TaMnCu6 (P4/mmm)

This crystal was built from TaMnNi6 (P4/mmm; itself a constructed crystal) by replacing Ni by Cu.

How was it computed?
We optimised the atoms and lattice with plane-wave PBEsol in VASP, keeping the symmetry. We then ran the hybrid HSE06 (our DFT code) on the result.

Computing times, on virtual CPUs of a shared AMD EPYC server
Method | k-points | One run
PBEsol (VASP) | 8×8×11 | not given
r2SCAN (our DFT code) | 8×8×11 | 53 s on 2 CPUs
HSE06 (our DFT code) | 7×7×9 | 45 s on 16 CPUs
PBEsol+DMFT (w2dynamics) | 16×8×8 | not given
One run is the wall time to compute the 8-atom cell from scratch, at fixed geometry with those k-points, plus any analysis of its bands, orbitals and charges, which differs between methods. DMFT's k-points and times are for primitive cells, which can have fewer atoms, and one run covers its bands and all the iterations of its loop.

The cell's proportions changed by 61% as it relaxed. A machine-learned potential finds that this structure, once disturbed, distorts and gains at least 27 meV per atom. In a related crystal, the magnetocrystalline anisotropy (positive for an easy axis) still moved with levels on about a quarter more k-points along each axis than its usual fine mesh. The formation energy's elemental references include antiferromagnetic fcc Mn. The anisotropy is the energy with the spins across an axis, as a mean over such directions, less that with them along it. Here that axis is the crystal's main axis of symmetry. It is the spin-orbit part alone, with no dipolar or shape energy, for a perfectly ordered crystal at 0 K, from the magnetic force theorem on a finer k-mesh than the one listed (in the first method, 11×11×24). In tests on 17 metals, PBEsol gave the measured sign for 16, but came within a factor of two for only 10. HSE06 tends to make a metal's bands too wide and its moments too large, so a GGA is often nearer to measurement. Bulk TaMnCu6 was computed with parallel spins. At its relaxed geometry under PBEsol, one antiparallel start ends within 15 meV per magnetic atom, so the true order is left open.

Where are the atoms?
The crystal is tetragonal (P4/mmm). Its primitive cell in extended XYZ format, in Å:
8
Lattice="6.137 0 0 0 6.137 0 0 0 2.6748" pbc="T T T"
Mn 3.068 3.068 0
Cu 0 3.068 0
Cu 3.068 0 0
Cu 1.606 1.606 1.337
Cu 4.531 4.531 1.337
Cu 4.531 1.606 1.337
Cu 1.606 4.531 1.337
Ta 0 0 0

What does the calculation predict?
Property | Method and value
Formation energy (eV/atom) | PBEsol gives 0.202
Spin moment per atom (μB) | PBEsol gives 0.47, HSE06 gives 0.53
Volume per atom (Å³) | PBEsol gives 12.59
Magnetocrystalline anisotropy (positive for an easy axis), in meV/atom | PBEsol gives 0.010

It has no band gap in PBEsol, and the states at the Fermi level are mainly Cu d, Mn d and Ta d. It has none in HSE06 either. Dynamical mean-field theory (PBEsol+DMFT in w2dynamics; U = 6 eV and J = 0.76 eV on Mn d) describes the paramagnet at 600 K. Such results depend on U and J. The paramagnet is a bad metal, in which d electrons of Mn scatter too strongly to form quasiparticles, so it has no mass enhancement. It has unscreened d moments of up to 3.4 μB.

What is known of its stability?
At 0 K, PBEsol in our DFT code finds it unstable against strain. In PBEsol it is unstable against its elements.